Relaxed structures: R-3c Ti2O3(0001) on P4bm Ba2TiSi2O8(100)

2 cells of Ti2O3(0001) on 1 of Ba2TiSi2O8(100), with [1-210] along [001]; the film is strained by +1.3% and −3.2% in the plane and +1.4% along its normal. The learned potential PET-MAD placed the film on the substrate, for up to three pairs of terminations. DFT then relaxed up to 6 Å on each side of the interface, with the rest of the substrate held and the rest of the film rigid, and the same atoms of each slab alone.

The interface (10 Ba, 76 O, 10 Si and 29 Ti atoms), relaxed in r2SCAN+rVV10:
125
Lattice="5.1564 0 0 0 8.5344 0 0 0 50.4" pbc="T T F"
O 2.986 4.751 7.481
Ba 5.014 3.492 8.221
Si 2.449 5.61 8.707
O 0.863 5.601 8.906
O 3.02 7.144 8.988
Ti 2.59 0.077 10.063
O 3.157 1.969 10.061
O 3.089 4.696 10.051
O 0.936 0.11 10.345
O 0.938 3.299 10.825
Si 2.534 3.327 10.824
Ba 0.015 5.88 11.312
O 3.285 7.959 11.679
O 3.176 3.444 12.327
Ba 0.011 1.587 12.628
Si 2.621 7.442 13.087
O 1.043 7.458 13.14
O 3.326 6.033 13.472
O 3.251 0 14.131
O 1.063 4.267 14.131
Ti 2.764 4.267 14.131
O 3.326 2.501 14.79
O 1.052 1.073 15.205
Si 2.644 1.093 15.224
Ba 5.144 7.056 15.609
O 3.326 4.926 15.897
O 3.326 0.659 16.632
Ba 5.144 2.789 16.92
O 1.052 5.341 17.325
Si 2.644 5.36 17.305
O 3.326 6.768 17.739
O 1.063 0 18.398
Ti 2.764 0 18.398
O 3.251 4.267 18.398
O 3.326 1.766 19.057
O 1.052 3.194 19.472
Si 2.644 3.174 19.491
Ba 5.144 5.745 19.876
O 3.326 7.875 20.164
O 3.326 3.608 20.899
Ba 5.144 1.478 21.187
Si 2.644 7.441 21.573
O 1.052 7.461 21.592
O 3.326 6.033 22.006
O 3.251 0 22.665
O 1.063 4.267 22.665
Ti 2.764 4.267 22.665
O 3.326 2.501 23.325
O 1.071 1.067 23.774
Si 2.664 1.081 23.784
Ba 5.126 7.012 24.082
O 3.212 5.105 24.375
O 3.334 0.562 25.187
Ba 0.053 2.621 25.606
Si 2.494 5.214 25.813
O 0.893 5.28 25.831
O 2.887 3.751 26.49
O 3.138 6.517 26.58
O 0.927 8.402 26.824
Ti 2.627 8.426 26.956
O 3.132 1.537 27.8
Si 2.756 3.092 28.014
Ba 0.128 6.199 28.215
O 1.211 3.363 28.423
O 3.872 3.903 28.822
Ti 0.167 3.465 30.064
Ti 2.865 7.987 30.146
O 4.637 7.782 30.643
O 1.95 6.461 30.654
O 1.902 0.901 30.757
O 4.405 2.104 30.841
O 4.69 5.035 30.894
O 1.896 3.579 30.975
Ti 0.255 0.708 31.816
Ti 2.864 5.038 31.779
Ti 0.353 6.459 31.986
Ti 2.758 2.171 32.069
O 3.723 6.395 33.04
O 3.791 0.765 33.068
O 1.084 2.105 33.116
O 3.66 3.647 33.087
O 1.283 5.096 33.122
O 1.086 7.932 33.106
Ti 0.277 3.661 34.08
Ti 2.853 7.867 34.08
Ti 0.281 0.753 34.427
Ti 2.86 5.013 34.394
O 2.036 0.706 35.387
O 4.613 2.26 35.409
O 1.868 3.615 35.399
O 4.614 4.973 35.387
O 2.034 6.528 35.409
O 4.446 7.882 35.399
Ti 2.865 2.203 36.408
Ti 0.287 6.47 36.408
Ti 0.276 3.608 36.716
Ti 2.854 7.875 36.716
O 3.684 0.836 37.736
O 1.273 2.193 37.723
O 3.686 3.55 37.715
O 1.105 5.103 37.736
O 3.851 6.461 37.723
O 1.108 7.817 37.715
Ti 0.271 0.792 38.749
Ti 2.849 5.059 38.749
Ti 2.877 2.2 39.032
Ti 0.299 6.468 39.032
O 4.632 2.215 40.01
O 2.054 6.482 40.01
O 1.918 0.772 40.061
O 2.022 3.704 40.087
O 4.496 5.039 40.061
O 4.601 7.971 40.087
Ti 0.337 3.589 41.172
Ti 2.915 7.857 41.172
Ti 0.335 0.884 41.309
Ti 2.913 5.151 41.309
O 3.788 0.775 42.337
O 1.21 5.042 42.337
O 1.217 2.29 42.416
O 3.876 3.695 42.361
O 3.795 6.557 42.416
O 1.298 7.962 42.361
Ti 2.952 2.255 42.923
Ti 0.374 6.522 42.923

The strained slab of R-3c Ti2O3(0001) alone (36 O and 24 Ti atoms), relaxed in r2SCAN+rVV10:
60
Lattice="5.1564 0 0 0 8.5344 0 0 0 25.92" pbc="T T F"
Ti 0.353 3.674 6.643
Ti 2.932 7.941 6.643
O 2.017 0.894 7.167
O 4.539 2.221 7.154
O 2.113 3.611 7.174
O 4.595 5.161 7.167
O 1.961 6.488 7.154
O 4.691 7.878 7.174
Ti 0.317 0.811 8.218
Ti 2.895 5.079 8.218
Ti 2.927 2.222 8.402
Ti 0.349 6.489 8.402
O 3.904 0.847 9.51
O 1.205 2.171 9.472
O 3.747 3.693 9.485
O 1.325 5.114 9.511
O 3.783 6.439 9.472
O 1.169 7.961 9.485
Ti 0.358 3.676 10.485
Ti 2.936 7.943 10.485
Ti 0.367 0.787 10.805
Ti 2.945 5.054 10.805
O 2.123 0.748 11.786
O 4.699 2.302 11.807
O 1.955 3.657 11.798
O 4.701 5.015 11.786
O 2.121 6.569 11.807
O 4.533 7.924 11.798
Ti 2.952 2.245 12.806
Ti 0.374 6.512 12.806
Ti 0.363 3.65 13.114
Ti 2.941 7.917 13.114
O 3.771 0.878 14.135
O 1.36 2.235 14.121
O 3.773 3.592 14.113
O 1.192 5.145 14.135
O 3.938 6.503 14.121
O 1.195 7.859 14.113
Ti 0.358 0.834 15.147
Ti 2.936 5.101 15.147
Ti 2.964 2.242 15.431
Ti 0.386 6.509 15.431
O 4.719 2.257 16.408
O 2.14 6.524 16.408
O 2.005 0.814 16.459
O 2.109 3.745 16.485
O 4.583 5.081 16.459
O 4.687 8.013 16.485
Ti 0.424 3.631 17.571
Ti 3.002 7.898 17.571
Ti 0.422 0.926 17.708
Ti 3 5.193 17.708
O 3.875 0.817 18.736
O 1.297 5.084 18.736
O 1.304 2.332 18.815
O 3.963 3.737 18.759
O 3.882 6.599 18.815
O 1.385 8.004 18.759
Ti 3.039 2.296 19.322
Ti 0.46 6.564 19.322
